Relaxed crystal structures

Yb (Fm-3m), relaxed in r2SCAN:
{"group": "Fm-3m", "cell": {"a": 5.199}, "sites": [["Yb", "4a", 0, 0, 0]]}

Pd3Tl7 (P63mc), relaxed in r2SCAN:
{"group": "P6_3mc", "cell": {"a": 9.127, "c": 6.613}, "sites": [["Tl", "2b", "1/3", "2/3", 0], ["Tl", "6c", 0.1236, 0.8764, 0.1213], ["Tl", "6c", 0.4599, 0.5401, 0.4119], ["Pd", "6c", 0.1998, 0.8002, 0.7204]]}

Lu7Pd3 (P63mc), no spin, relaxed in r2SCAN:
{"group": "P6_3mc", "cell": {"a": 9.636, "c": 6.152}, "sites": [["Lu", "2b", "1/3", "2/3", 0], ["Lu", "6c", 0.125, 0.875, 0.1827], ["Lu", "6c", 0.4589, 0.5411, 0.4846], ["Pd", "6c", 0.1911, 0.8089, 0.7556]]}

Ag3Tl7 (P63mc), relaxed in r2SCAN:
{"group": "P6_3mc", "cell": {"a": 9.187, "c": 7.148}, "sites": [["Tl", "2b", "1/3", "2/3", 0], ["Tl", "6c", 0.1209, 0.8791, 0.0516], ["Tl", "6c", 0.4654, 0.5346, 0.3464], ["Ag", "6c", 0.2193, 0.7807, 0.6633]]}

Li3Tl7 (P63mc), relaxed in r2SCAN:
{"group": "P6_3mc", "cell": {"a": 9.51, "c": 6.398}, "sites": [["Tl", "2b", "1/3", "2/3", 0], ["Tl", "6c", 0.1237, 0.8763, 0.1379], ["Tl", "6c", 0.471, 0.529, 0.373], ["Li", "6c", 0.2085, 0.7915, 0.6762]]}

Li3Pb7 (P63mc), relaxed in r2SCAN:
{"group": "P6_3mc", "cell": {"a": 9.777, "c": 6.486}, "sites": [["Pb", "2b", "1/3", "2/3", 0], ["Pb", "6c", 0.1146, 0.8854, 0.1845], ["Pb", "6c", 0.4845, 0.5155, 0.3385], ["Li", "6c", 0.2089, 0.7911, 0.6332]]}

Hg3Tl7 (P63mc), relaxed in r2SCAN:
{"group": "P6_3mc", "cell": {"a": 10.186, "c": 6.621}, "sites": [["Tl", "2b", "1/3", "2/3", 0], ["Tl", "6c", 0.1195, 0.8805, 0.1089], ["Tl", "6c", 0.4622, 0.5378, 0.3524], ["Hg", "6c", 0.2045, 0.7955, 0.6803]]}

Hg3Tl4Pb3 (P63mc), relaxed in r2SCAN:
{"group": "P6_3mc", "cell": {"a": 10.715, "c": 5.994}, "sites": [["Tl", "2b", "1/3", "2/3", 0], ["Pb", "6c", 0.1076, 0.8924, 0.2153], ["Tl", "6c", 0.4587, 0.5413, 0.3789], ["Hg", "6c", 0.1977, 0.8023, 0.7272]]}
